Relaxed structures from a DFT study of interstitial F at the (110) twin boundary in MnP-type NiSi

They can include metastable forms and reference structures, such as a clean host or a free molecule. Learned potentials proposed many of the starting structures, and made any amorphous part.

A periodic cell (FNi72Si72), relaxed in r2SCAN with the first 24 atoms held:
145
Lattice="5.5689 6.1081 0 -5.5689 6.1081 0 0 0 25.0817" pbc="T T T"
Ni -0.311 5.533 0.007
Ni -0.311 11.641 0.007
Si -0.963 3.313 0.412
Si -0.963 9.421 0.412
Si -1.763 7.01 0.972
Si 3.806 7.011 0.972
Ni 0.387 1.621 1.335
Ni -2.457 4.832 1.305
Ni 3.112 4.832 1.305
Ni 0.387 7.729 1.335
Si -4.619 5.471 1.932
Si 0.95 5.47 1.932
Si -1.834 2.417 23.15
Si -1.834 8.524 23.15
Ni -2.398 4.675 23.747
Ni 3.171 4.675 23.747
Ni 0.327 1.778 23.777
Ni 0.327 7.886 23.777
Si 1.022 3.957 24.109
Si 1.022 10.065 24.109
Si -3.747 6.367 24.67
Si 1.822 6.367 24.67
Ni -3.096 8.587 25.075
Ni 2.473 8.587 25.075
Si 1.888 3.088 2.222
Si 1.883 9.199 2.226
Ni -0.356 3.777 2.707
Ni -0.352 9.883 2.719
Ni -3.117 6.92 2.856
Ni 2.449 6.92 2.855
Si -0.918 1.558 3.249
Si -0.91 7.666 3.26
Si -1.842 5.197 3.601
Si 3.731 5.199 3.606
Ni -5.222 5.963 4.138
Ni 0.348 5.962 4.143
Ni -2.442 2.981 4.176
Ni -2.433 9.082 4.179
Si 0.967 3.703 4.58
Si 0.947 9.82 4.62
Si -3.729 7.4 5.074
Si 1.845 7.401 5.068
Ni -0.345 2.027 5.478
Ni -3.126 5.156 5.525
Ni 2.454 5.157 5.523
Ni -0.344 8.132 5.513
Si -0.95 5.884 6.018
Si 4.633 5.883 6.031
Si -1.867 3.432 6.414
Si -1.857 9.55 6.425
Ni 0.391 4.181 6.802
Ni 0.333 10.288 6.894
Ni -2.451 7.286 6.97
Ni 3.136 7.291 6.966
Si 0.908 1.917 7.411
Si 0.947 8.052 7.412
Si -3.757 5.597 7.814
Si 1.874 5.57 7.819
Ni 2.431 3.343 8.323
Ni 5.219 6.301 8.297
Ni -0.332 6.37 8.263
Ni 2.416 9.451 8.329
Si -0.907 4.196 8.6
Si -0.926 10.179 8.832
Si 3.708 7.672 9.23
Si -1.91 7.725 9.263
Ni 0.363 2.288 9.634
Ni -2.491 5.585 9.685
Ni 0.285 8.47 9.686
Ni 3.185 5.471 9.776
Si 1.061 6.348 10.062
Si -4.717 6.164 10.285
Ni -1.724 3.445 10.414
Si 2.002 3.56 10.545
Si 1.726 9.928 10.657
F 0.624 4.903 10.902
Ni 2.431 7.59 11.243
Ni -0.378 10.476 11.235
Ni -3.17 7.508 11.312
Si -1.026 8.249 11.61
Si -0.842 2.172 11.839
Si -1.778 5.661 12.016
Si 3.716 5.886 12.14
Ni 3.062 3.646 12.54
Ni 0.33 0.475 12.617
Ni -2.514 3.567 12.691
Ni 0.26 6.757 12.719
Si 0.933 8.918 13.02
Si 1.031 2.741 13.168
Si -3.778 5.181 13.568
Si 1.745 5.213 13.565
Ni -0.395 4.477 13.922
Ni 2.468 7.371 13.893
Ni -0.406 10.591 13.932
Ni -3.131 7.347 13.993
Si 4.632 6.736 14.534
Si -0.993 6.715 14.55
Si -1.879 3.002 14.847
Si -1.914 9.138 14.821
Ni 0.32 8.425 15.302
Ni 0.345 2.336 15.398
Ni 3.1 5.31 15.444
Ni -2.477 5.293 15.471
Si 0.903 4.571 15.865
Si 0.877 10.655 15.86
Si 1.838 7.043 16.217
Si -3.733 7.019 16.269
Ni 2.43 3.157 16.798
Ni -0.359 6.277 16.758
Ni 5.211 6.273 16.76
Ni 2.425 9.262 16.778
Si -0.951 8.536 17.227
Si -0.966 2.426 17.267
Si -1.871 4.86 17.681
Si 3.698 4.861 17.667
Ni 0.328 4.131 18.113
Ni 0.328 10.244 18.113
Ni -2.455 7.123 18.178
Ni 3.105 7.118 18.17
Si -4.658 6.404 18.664
Si 0.913 6.404 18.65
Si 1.844 2.733 19.046
Si 1.846 8.847 19.035
Ni -0.349 2.021 19.541
Ni -0.347 8.128 19.523
Ni -3.136 5.009 19.585
Ni 2.434 5.005 19.572
Si -0.937 4.282 20.019
Si -0.936 10.389 20.017
Si -1.845 6.709 20.459
Si 3.717 6.704 20.457
Ni -2.448 2.857 20.934
Ni -5.233 5.987 20.911
Ni 0.339 5.989 20.905
Ni -2.444 8.968 20.935
Si 0.931 2.107 21.47
Si 0.926 8.215 21.461
Si -3.694 4.581 21.825
Si 1.878 4.585 21.821
Ni -0.331 3.843 22.23
Ni -0.332 9.951 22.23
Ni -3.135 6.81 22.367
Ni 2.431 6.814 22.366
Si -0.897 6.136 22.857
Si 4.669 6.137 22.859

A periodic cell (FNi72Si72), relaxed in r2SCAN with the first 24 atoms held:
145
Lattice="5.5689 6.1081 0 -5.5689 6.1081 0 0 0 25.0817" pbc="T T T"
Ni -0.311 5.533 0.007
Ni -0.311 11.641 0.007
Si -0.963 3.313 0.412
Si -0.963 9.421 0.412
Si -1.763 7.01 0.972
Si 3.806 7.011 0.972
Ni 0.387 1.621 1.335
Ni -2.457 4.832 1.305
Ni 3.112 4.832 1.305
Ni 0.387 7.729 1.335
Si -4.619 5.471 1.932
Si 0.95 5.47 1.932
Si -1.834 2.417 23.15
Si -1.834 8.524 23.15
Ni -2.398 4.675 23.747
Ni 3.171 4.675 23.747
Ni 0.327 1.778 23.777
Ni 0.327 7.886 23.777
Si 1.022 3.957 24.109
Si 1.022 10.065 24.109
Si -3.747 6.367 24.67
Si 1.822 6.367 24.67
Ni -3.096 8.587 25.075
Ni 2.473 8.587 25.075
Si 1.881 3.088 2.228
Si 1.881 9.195 2.229
Ni -0.355 3.765 2.723
Ni -0.356 9.875 2.723
Ni -3.12 6.905 2.851
Ni 2.448 6.905 2.852
Si -0.917 1.539 3.258
Si -0.914 7.648 3.261
Si -1.861 5.172 3.621
Si 3.706 5.172 3.625
Ni -5.239 5.926 4.148
Ni -2.454 2.949 4.18
Ni 0.333 5.925 4.15
Ni -2.452 9.056 4.179
Si 0.931 3.672 4.635
Si 0.929 9.78 4.636
Si 1.841 7.35 5.064
Si -3.733 7.352 5.062
Ni -0.364 1.976 5.504
Ni -0.358 8.081 5.508
Ni -3.141 5.095 5.559
Ni 2.431 5.091 5.566
Si -0.948 5.809 6.043
Si 4.628 5.81 6.053
Si -1.884 3.373 6.437
Si -1.872 9.483 6.433
Ni 0.311 4.094 6.926
Ni 0.315 10.198 6.936
Ni -2.467 7.21 6.965
Ni 3.106 7.21 6.968
Si 0.901 1.823 7.4
Si 0.915 7.938 7.404
Si -3.75 5.515 7.858
Si 1.818 5.516 7.863
Ni 2.405 3.257 8.311
Ni -0.37 6.241 8.294
Ni 5.197 6.232 8.311
Ni 2.409 9.368 8.34
Si -0.985 4.017 8.85
Si -0.969 10.134 8.88
Si 3.641 7.631 9.223
Si -1.904 7.656 9.205
Ni 0.269 2.265 9.601
Ni 0.321 8.405 9.601
Ni -2.458 5.442 9.771
Ni 3.085 5.418 9.794
Si -4.678 6.106 10.262
Si 0.833 6.134 10.275
Si 1.694 3.738 10.46
Si 1.818 9.834 10.582
Ni -0.412 4.373 11.17
Ni -3.191 7.6 11.157
Ni 2.362 7.576 11.163
Ni -0.316 10.478 11.213
Si -1.025 8.312 11.449
Si -1.044 2.17 11.514
Si -1.868 5.895 12.119
Si 3.741 5.93 12.096
Ni 2.999 3.806 12.174
Ni 0.282 0.575 12.482
Ni -2.49 3.608 12.5
Ni 0.268 6.729 12.53
Si 0.955 2.758 12.852
Si 0.888 8.95 12.93
Si -3.788 5.108 13.515
Si 1.791 5.266 13.477
Ni -0.333 4.456 13.821
Ni -3.172 7.1 13.785
Ni 2.433 7.464 13.845
F -2.198 8.773 13.942
Ni -0.316 10.775 13.958
Si 4.627 6.862 14.426
Si -0.783 6.601 14.533
Si -1.868 3.081 14.776
Ni 0.393 2.389 15.265
Ni 0.371 8.489 15.309
Si -1.605 9.556 15.278
Ni -2.403 5.348 15.442
Ni 3.117 5.47 15.402
Si 0.928 4.602 15.808
Si 0.988 10.757 15.866
Si -3.673 7.107 16.194
Si 1.855 7.115 16.235
Ni 5.25 6.354 16.705
Ni -0.312 6.32 16.765
Ni 2.475 9.321 16.757
Ni 2.427 3.229 16.861
Si -0.901 2.493 17.194
Si -0.885 8.518 17.314
Si -1.835 4.909 17.671
Si 3.738 4.954 17.669
Ni 0.354 4.183 18.113
Ni 3.153 7.188 18.148
Ni 0.359 10.293 18.105
Ni -2.44 7.153 18.186
Si -4.631 6.449 18.623
Si 0.956 6.457 18.651
Si 1.877 8.893 19.025
Si 1.851 2.763 19.066
Ni -0.331 2.052 19.514
Ni -3.119 5.045 19.573
Ni 2.456 5.039 19.563
Ni -0.32 8.169 19.559
Si -0.921 4.309 20.011
Si -0.922 10.421 20.011
Si 3.739 6.739 20.446
Si -1.83 6.734 20.465
Ni -2.429 2.885 20.929
Ni -5.218 6.014 20.893
Ni 0.355 6.012 20.896
Ni -2.43 8.994 20.941
Si 0.936 2.127 21.463
Si 0.953 8.238 21.476
Si -3.69 4.599 21.818
Si 1.879 4.598 21.819
Ni -0.329 3.856 22.231
Ni -0.328 9.963 22.227
Ni -3.135 6.821 22.362
Ni 2.443 6.819 22.357
Si 4.675 6.14 22.849
Si -0.896 6.14 22.852

A periodic cell (FNi72Si72), relaxed in r2SCAN with the first 24 atoms held:
145
Lattice="5.5689 6.1081 0 -5.5689 6.1081 0 0 0 25.0817" pbc="T T T"
Ni -0.311 5.533 0.007
Ni -0.311 11.641 0.007
Si -0.963 3.313 0.412
Si -0.963 9.421 0.412
Si -1.763 7.01 0.972
Si 3.806 7.011 0.972
Ni 0.387 1.621 1.335
Ni -2.457 4.832 1.305
Ni 3.112 4.832 1.305
Ni 0.387 7.729 1.335
Si -4.619 5.471 1.932
Si 0.95 5.47 1.932
Si -1.834 2.417 23.15
Si -1.834 8.524 23.15
Ni -2.398 4.675 23.747
Ni 3.171 4.675 23.747
Ni 0.327 1.778 23.777
Ni 0.327 7.886 23.777
Si 1.022 3.957 24.109
Si 1.022 10.065 24.109
Si -3.747 6.367 24.67
Si 1.822 6.367 24.67
Ni -3.096 8.587 25.075
Ni 2.473 8.587 25.075
Si 1.885 3.086 2.226
Si 1.886 9.193 2.227
Ni -0.351 3.765 2.718
Ni -0.35 9.874 2.718
Ni -3.115 6.907 2.853
Ni 2.453 6.906 2.853
Si -0.909 1.541 3.259
Si -0.908 7.649 3.261
Si -1.85 5.176 3.616
Si 3.72 5.177 3.617
Ni -5.224 5.935 4.147
Ni 0.344 5.934 4.148
Ni -2.441 2.951 4.179
Ni -2.44 9.061 4.176
Si 0.946 3.676 4.621
Si 0.945 9.785 4.623
Si -3.716 7.36 5.067
Si 1.85 7.359 5.069
Ni -0.344 1.985 5.506
Ni -3.126 5.105 5.549
Ni 2.444 5.102 5.548
Ni -0.34 8.089 5.509
Si -0.935 5.824 6.042
Si 4.636 5.825 6.042
Si -1.862 3.388 6.429
Si -1.848 9.499 6.42
Ni 0.336 4.107 6.902
Ni 0.342 10.214 6.903
Ni -2.446 7.225 6.974
Ni 3.123 7.231 6.968
Si 0.921 1.851 7.416
Si 0.923 7.968 7.428
Si -3.74 5.53 7.832
Si 1.832 5.532 7.827
Ni 2.446 3.269 8.301
Ni -0.346 6.252 8.295
Ni 5.218 6.254 8.292
Ni 2.438 9.388 8.339
Si -0.934 4.018 8.835
Si -0.916 10.133 8.854
Si -1.86 7.674 9.23
Si 3.689 7.673 9.216
Ni 0.32 2.299 9.648
Ni -2.438 5.431 9.726
Ni 3.143 5.453 9.723
Ni 0.326 8.405 9.661
Si -4.68 6.092 10.236
Si 0.897 6.118 10.242
Si 1.9 3.748 10.469
Si 1.843 9.843 10.59
Ni -3.207 7.589 11.114
Ni 2.381 7.574 11.148
Ni -0.304 4.326 11.157
Ni -0.32 10.461 11.185
Si -1.079 2.139 11.548
Si -1.029 8.271 11.583
Si -1.804 5.781 11.987
Si 3.7 5.869 12.059
Ni 0.239 0.528 12.428
Si 0.985 2.874 12.535
Ni -2.503 3.608 12.528
Ni 3.139 3.696 12.462
Ni 0.341 6.697 12.483
Si 0.944 8.934 12.964
Si 1.747 5.196 13.501
Si -3.755 5.293 13.475
Ni -2.575 7.281 13.485
Ni -0.429 4.551 13.794
Ni 2.444 7.406 13.849
Ni -0.338 10.676 13.883
F 1.3 2.301 14.094
Si -0.72 6.743 14.541
Si 4.621 6.808 14.489
Si -1.91 3.093 14.799
Si -1.778 9.151 14.782
Ni 0.422 8.551 15.347
Ni 3.104 5.348 15.384
Ni -2.46 5.456 15.389
Ni 0.178 2.431 15.656
Si 0.88 4.642 15.802
Si 0.934 10.793 15.81
Si 1.887 7.088 16.218
Si -3.717 7.09 16.388
Ni 2.459 3.198 16.739
Ni 5.212 6.326 16.751
Ni -0.328 6.356 16.765
Ni 2.412 9.354 16.767
Si -0.937 8.603 17.228
Si -1.068 2.509 17.378
Si 3.692 4.911 17.634
Si -1.882 4.958 17.634
Ni 0.331 4.182 18.084
Ni 0.338 10.305 18.09
Ni 3.089 7.145 18.209
Ni -2.413 7.199 18.249
Si 0.914 6.448 18.662
Si -4.652 6.452 18.678
Si 1.838 2.793 19.023
Si 1.834 8.898 19.035
Ni -0.342 8.175 19.543
Ni -0.351 2.058 19.567
Ni -3.124 5.043 19.582
Ni 2.437 5.035 19.569
Si -0.933 4.315 19.999
Si -0.936 10.424 19.997
Si -1.827 6.727 20.485
Si 3.723 6.724 20.473
Ni -2.444 2.886 20.934
Ni -5.228 6.007 20.91
Ni 0.347 6.008 20.907
Ni -2.443 8.988 20.921
Si 0.942 2.123 21.477
Si 0.938 8.234 21.467
Si -3.695 4.596 21.824
Si 1.879 4.595 21.819
Ni -0.332 3.851 22.221
Ni -0.335 9.96 22.219
Ni -3.136 6.819 22.374
Ni 2.43 6.822 22.369
Si -0.895 6.138 22.859
Si 4.669 6.139 22.86

A periodic cell (FNi72Si72), relaxed in r2SCAN with the first 24 atoms held:
145
Lattice="5.5689 6.1081 0 -5.5689 6.1081 0 0 0 25.0817" pbc="T T T"
Ni -0.311 5.533 0.007
Ni -0.311 11.641 0.007
Si -0.963 3.313 0.412
Si -0.963 9.421 0.412
Si -1.763 7.01 0.972
Si 3.806 7.011 0.972
Ni 0.387 1.621 1.335
Ni -2.457 4.832 1.305
Ni 3.112 4.832 1.305
Ni 0.387 7.729 1.335
Si -4.619 5.471 1.932
Si 0.95 5.47 1.932
Si -1.834 2.417 23.15
Si -1.834 8.524 23.15
Ni -2.398 4.675 23.747
Ni 3.171 4.675 23.747
Ni 0.327 1.778 23.777
Ni 0.327 7.886 23.777
Si 1.022 3.957 24.109
Si 1.022 10.065 24.109
Si -3.747 6.367 24.67
Si 1.822 6.367 24.67
Ni -3.096 8.587 25.075
Ni 2.473 8.587 25.075
Si 1.881 3.087 2.229
Si 1.877 9.2 2.229
Ni -0.355 3.769 2.718
Ni -0.36 9.881 2.718
Ni 2.442 6.917 2.849
Ni -3.123 6.911 2.861
Si -0.923 1.553 3.255
Si -0.921 7.661 3.259
Si -1.847 5.184 3.606
Si 3.699 5.18 3.603
Ni -5.236 5.949 4.133
Ni 0.327 5.939 4.145
Ni -2.455 2.963 4.179
Ni -2.458 9.072 4.185
Si 0.927 3.685 4.632
Si 0.931 9.804 4.628
Si -3.733 7.377 5.076
Si 1.808 7.382 5.053
Ni -0.368 1.995 5.502
Ni -3.125 5.127 5.522
Ni 2.415 5.121 5.544
Ni -0.374 8.119 5.5
Si 4.581 5.827 5.979
Si -0.932 5.854 6.068
Si -1.878 3.41 6.43
Si -1.896 9.51 6.453
Ni 0.329 4.136 6.929
Ni 3.057 7.256 6.936
Ni 0.304 10.22 6.912
Ni -2.451 7.248 6.984
Si 0.902 1.86 7.401
Si 0.883 7.97 7.411
Si -3.705 5.522 7.774
Si 1.841 5.543 7.875
Ni 5.094 6.22 8.08
Ni 2.391 9.409 8.325
Ni 2.422 3.269 8.371
Ni -0.357 6.275 8.355
Si -1.002 4.099 8.816
Si -0.948 10.114 8.891
Si 3.637 7.692 9.199
Si -1.926 7.674 9.307
Ni 0.235 2.522 9.551
Ni 0.312 8.36 9.647
Ni 3.149 5.44 9.797
Ni -2.406 5.451 9.827
F -5.099 6.571 9.836
Si 0.925 6.09 10.322
Si 1.892 3.682 10.614
Si 1.907 9.674 10.562
Si -4.288 5.777 11.034
Ni -0.271 4.349 11.275
Ni 2.467 7.515 11.257
Ni -0.303 10.296 11.287
Ni -3.011 7.563 11.437
Si -0.962 2.188 11.564
Si -0.907 8.195 11.609
Si 3.869 5.825 12.11
Si -1.705 5.822 12.225
Ni -2.444 3.629 12.558
Ni 3.166 3.631 12.573
Ni 0.405 6.668 12.616
Ni 0.373 0.687 12.774
Si 1.046 2.866 12.959
Si 0.993 8.924 13.019
Si -3.727 5.236 13.63
Si 1.868 5.225 13.556
Ni -0.329 4.517 13.905
Ni 2.471 7.426 13.937
Ni -0.337 10.643 13.934
Ni -3.053 7.441 14
Si -0.893 6.778 14.531
Si 4.59 6.768 14.572
Si -1.857 3.072 14.816
Si -1.824 9.184 14.837
Ni 0.373 2.359 15.268
Ni 0.386 8.491 15.335
Ni 3.133 5.339 15.486
Ni -2.404 5.354 15.482
Si 0.924 4.587 15.852
Si 0.933 10.711 15.883
Si -3.709 7.07 16.244
Si 1.868 7.074 16.238
Ni 2.465 3.183 16.77
Ni -0.315 6.316 16.754
Ni 5.244 6.316 16.773
Ni 2.474 9.303 16.786
Si -0.907 2.463 17.21
Si -0.916 8.57 17.238
Si -1.819 4.891 17.68
Si 3.734 4.884 17.686
Ni 0.368 4.162 18.11
Ni 0.363 10.268 18.124
Ni -2.422 7.152 18.166
Ni 3.147 7.153 18.16
Si -4.616 6.432 18.659
Si 0.948 6.432 18.655
Si 1.876 2.761 19.03
Si 1.876 8.862 19.037
Ni -0.32 2.038 19.518
Ni -0.321 8.148 19.531
Ni -3.107 5.024 19.574
Ni 2.458 5.029 19.581
Si -0.909 4.295 20.014
Si -0.917 10.404 20.022
Si -1.825 6.724 20.455
Si 3.744 6.728 20.452
Ni -2.425 2.874 20.932
Ni -5.213 6.002 20.906
Ni 0.356 6.003 20.907
Ni -2.429 8.979 20.933
Si 0.943 2.119 21.46
Si 0.947 8.228 21.465
Si -3.683 4.589 21.82
Si 1.883 4.587 21.823
Ni -0.324 3.847 22.229
Ni -0.324 9.955 22.231
Ni -3.128 6.816 22.361
Ni 2.443 6.815 22.359
Si -0.894 6.137 22.855
Si 4.675 6.138 22.854

A periodic cell (FNi72Si72), relaxed in r2SCAN with the first 24 atoms held:
145
Lattice="5.5689 6.1081 0 -5.5689 6.1081 0 0 0 25.0817" pbc="T T T"
Ni -0.311 5.533 0.007
Ni -0.311 11.641 0.007
Si -0.963 3.313 0.412
Si -0.963 9.421 0.412
Si -1.763 7.01 0.972
Si 3.806 7.011 0.972
Ni 0.387 1.621 1.335
Ni -2.457 4.832 1.305
Ni 3.112 4.832 1.305
Ni 0.387 7.729 1.335
Si -4.619 5.471 1.932
Si 0.95 5.47 1.932
Si -1.834 2.417 23.15
Si -1.834 8.524 23.15
Ni -2.398 4.675 23.747
Ni 3.171 4.675 23.747
Ni 0.327 1.778 23.777
Ni 0.327 7.886 23.777
Si 1.022 3.957 24.109
Si 1.022 10.065 24.109
Si -3.747 6.367 24.67
Si 1.822 6.367 24.67
Ni -3.096 8.587 25.075
Ni 2.473 8.587 25.075
Si 1.889 3.086 2.23
Si 1.892 9.193 2.233
Ni -0.349 3.767 2.72
Ni -0.34 9.872 2.725
Ni -3.113 6.911 2.851
Ni 2.458 6.908 2.855
Si -0.904 1.545 3.264
Si -0.905 7.652 3.263
Si -1.849 5.18 3.619
Si 3.738 5.183 3.605
Ni 0.354 5.941 4.14
Ni -2.433 2.96 4.188
Ni -5.214 5.939 4.152
Ni -2.429 9.065 4.186
Si 0.955 3.681 4.616
Si 0.955 9.793 4.636
Si -3.705 7.362 5.071
Si 1.862 7.367 5.071
Ni -0.334 1.992 5.508
Ni 2.465 5.114 5.522
Ni -0.328 8.093 5.519
Ni -3.115 5.106 5.568
Si -0.933 5.816 6.016
Si 4.662 5.838 6.057
Si -1.828 9.512 6.43
Si -1.846 3.396 6.458
Ni 0.345 4.1 6.895
Ni 0.37 10.242 6.935
Ni -2.429 7.237 6.968
Ni 3.145 7.239 6.975
Si 0.951 1.857 7.41
Si 0.955 8.009 7.412
Si 1.899 5.465 7.767
Si -3.684 5.547 7.887
Ni -0.357 6.284 8.219
Ni 2.474 3.267 8.317
Ni 5.261 6.268 8.324
Ni 2.467 9.409 8.377
Si -0.929 10.172 8.847
Si -0.887 4.056 8.887
Si 3.774 7.703 9.213
Si -1.856 7.656 9.273
Ni 0.381 2.295 9.639
Ni 0.332 8.526 9.679
Ni -2.392 5.445 9.815
Ni 3.155 5.437 9.771
Si 1.179 6.504 9.802
Si -4.653 6.137 10.304
Si 2 3.549 10.548
Si 1.841 9.918 10.655
F 0.587 5.722 11.14
Ni 2.471 7.723 11.119
Ni -0.353 10.521 11.236
Ni -0.386 4.047 11.296
Ni -3.117 7.511 11.26
Si -1.001 2.056 11.566
Si -0.993 8.323 11.603
Si -1.829 5.812 12.229
Si 3.672 5.899 12.152
Ni 3.051 3.677 12.549
Ni 0.295 0.554 12.579
Ni -2.502 3.63 12.597
Ni 0.213 6.861 12.908
Si 0.917 2.841 12.965
Si 0.956 8.983 12.986
Si -3.828 5.224 13.568
Si 1.758 5.258 13.633
Ni -0.408 4.546 13.926
Ni -3.198 7.426 13.912
Ni 2.468 7.423 13.867
Ni -0.422 10.631 13.918
Si 4.603 6.779 14.5
Si -1.092 6.793 14.622
Si -1.895 3.051 14.818
Si -1.953 9.188 14.804
Ni 0.327 2.388 15.311
Ni 0.301 8.471 15.287
Ni -2.516 5.319 15.481
Ni 3.105 5.351 15.481
Si 0.881 4.602 15.877
Si 0.856 10.685 15.859
Si -3.771 7.071 16.232
Si 1.815 7.079 16.202
Ni 5.192 6.313 16.742
Ni 2.414 3.186 16.787
Ni -0.381 6.311 16.772
Ni 2.412 9.286 16.769
Si -0.966 2.461 17.224
Si -0.966 8.57 17.217
Si -1.885 4.876 17.682
Si 3.698 4.883 17.678
Ni 0.317 4.157 18.116
Ni 3.099 7.144 18.145
Ni 0.321 10.265 18.114
Ni -2.474 7.148 18.156
Si -4.668 6.427 18.644
Si 0.913 6.428 18.648
Si 1.836 2.755 19.039
Si 1.843 8.865 19.028
Ni -0.357 2.04 19.523
Ni -0.354 8.144 19.515
Ni -3.149 5.029 19.579
Ni 2.426 5.026 19.574
Si -0.949 4.298 20.02
Si -0.944 10.404 20.017
Si -1.853 6.725 20.448
Si 3.713 6.726 20.446
Ni -2.454 2.871 20.932
Ni -5.239 6.003 20.902
Ni 0.332 6.002 20.902
Ni -2.451 8.98 20.931
Si 0.923 2.118 21.46
Si 0.922 8.226 21.456
Si -3.702 4.592 21.823
Si 1.87 4.593 21.821
Ni -0.337 3.851 22.23
Ni -0.337 9.959 22.23
Ni -3.141 6.819 22.36
Ni 2.428 6.82 22.36
Si -0.903 6.141 22.854
Si 4.665 6.141 22.854

A periodic cell (FNi72Si72), relaxed in r2SCAN with the first 24 atoms held:
145
Lattice="5.5689 6.1081 0 -5.5689 6.1081 0 0 0 25.0817" pbc="T T T"
Ni -0.311 5.533 0.007
Ni -0.311 11.641 0.007
Si -0.963 3.313 0.412
Si -0.963 9.421 0.412
Si -1.763 7.01 0.972
Si 3.806 7.011 0.972
Ni 0.387 1.621 1.335
Ni -2.457 4.832 1.305
Ni 3.112 4.832 1.305
Ni 0.387 7.729 1.335
Si -4.619 5.471 1.932
Si 0.95 5.47 1.932
Si -1.834 2.417 23.15
Si -1.834 8.524 23.15
Ni -2.398 4.675 23.747
Ni 3.171 4.675 23.747
Ni 0.327 1.778 23.777
Ni 0.327 7.886 23.777
Si 1.022 3.957 24.109
Si 1.022 10.065 24.109
Si -3.747 6.367 24.67
Si 1.822 6.367 24.67
Ni -3.096 8.587 25.075
Ni 2.473 8.587 25.075
Si 1.885 3.091 2.222
Si 1.885 9.199 2.227
Ni -0.355 3.777 2.706
Ni -0.348 9.884 2.716
Ni -3.119 6.922 2.847
Ni 2.453 6.92 2.855
Si -0.914 1.563 3.253
Si -0.91 7.669 3.256
Si -1.841 5.201 3.598
Si 3.74 5.204 3.598
Ni -5.22 5.968 4.139
Ni 0.355 5.97 4.133
Ni -2.435 2.986 4.177
Ni -2.429 9.088 4.173
Si 0.962 3.711 4.588
Si 0.956 9.82 4.612
Si -3.726 7.404 5.057
Si 1.86 7.403 5.068
Ni -0.342 2.039 5.49
Ni -3.127 5.156 5.527
Ni 2.46 5.158 5.506
Ni -0.328 8.13 5.509
Si -0.956 5.872 5.988
Si 4.645 5.899 6.04
Si -1.851 3.455 6.428
Si -1.817 9.569 6.396
Ni 0.359 4.178 6.832
Ni -2.441 7.3 6.939
Ni 0.363 10.299 6.883
Ni 3.146 7.31 6.973
Si 0.94 1.938 7.4
Si 0.963 8.081 7.402
Si -3.742 5.63 7.813
Si 1.871 5.567 7.758
Ni -0.352 6.383 8.164
Ni 2.483 3.351 8.255
Ni 5.238 6.36 8.3
Ni 2.45 9.486 8.355
Si -0.934 4.13 8.748
Si -0.914 10.252 8.814
Si -1.857 7.726 9.243
Si 3.805 7.831 9.237
Ni 0.404 2.465 9.643
Ni -2.476 5.537 9.678
Ni 3.176 5.57 9.711
Ni 0.341 8.589 9.676
Si 1.165 6.546 9.863
Si -4.675 6.214 10.262
Si 2.262 3.589 10.458
Si 1.883 9.979 10.638
F 0.185 5.61 10.811
Ni -3.097 7.531 11.246
Ni 2.502 7.739 11.169
Ni -0.372 10.565 11.178
Si -0.885 2.225 11.545
Si -0.981 8.364 11.6
Ni 0.51 3.963 11.799
Si 3.664 5.937 12.13
Si -1.858 5.913 12.327
Ni 0.269 0.465 12.539
Ni -2.428 3.688 12.558
Ni 3.021 3.664 12.583
Ni 0.239 6.846 12.858
Si 1.02 8.942 12.968
Si 0.888 2.53 13.282
Si -3.859 5.145 13.58
Si 1.693 5.225 13.568
Ni -3.116 7.28 13.938
Ni 2.477 7.37 13.86
Ni -0.425 10.574 13.9
Ni -0.453 4.533 13.998
Si 4.621 6.75 14.498
Si -1.009 6.735 14.654
Si -1.909 3.005 14.821
Si -1.933 9.119 14.811
Ni 0.33 8.436 15.293
Ni 3.095 5.287 15.414
Ni 0.323 2.336 15.452
Ni -2.515 5.279 15.481
Si 0.904 4.579 15.877
Si 0.843 10.65 15.862
Si 1.842 7.029 16.209
Si -3.748 7.009 16.289
Ni 5.189 6.278 16.747
Ni 2.425 3.151 16.803
Ni -0.37 6.273 16.802
Ni 2.401 9.253 16.775
Si -0.96 8.539 17.222
Si -1.002 2.432 17.286
Si -1.897 4.852 17.688
Si 3.683 4.866 17.657
Ni 0.314 4.127 18.116
Ni 0.313 10.248 18.114
Ni -2.465 7.126 18.192
Ni 3.091 7.117 18.182
Si -4.676 6.404 18.664
Si 0.913 6.406 18.666
Si 1.835 8.853 19.038
Si 1.832 2.733 19.052
Ni -0.36 2.024 19.548
Ni -0.356 8.127 19.521
Ni -3.149 5.011 19.592
Ni 2.428 5.002 19.572
Si -0.946 4.283 20.024
Si -0.944 10.389 20.018
Si -1.85 6.707 20.464
Si 3.709 6.703 20.462
Ni -2.456 2.859 20.939
Ni -5.24 5.988 20.913
Ni 0.334 5.988 20.909
Ni -2.45 8.966 20.936
Si 0.926 2.107 21.473
Si 0.918 8.215 21.461
Si -3.701 4.582 21.829
Si 1.876 4.585 21.822
Ni -0.334 3.844 22.232
Ni -0.337 9.953 22.232
Ni -3.139 6.812 22.37
Ni 2.426 6.816 22.369
Si -0.9 6.137 22.859
Si 4.665 6.138 22.861
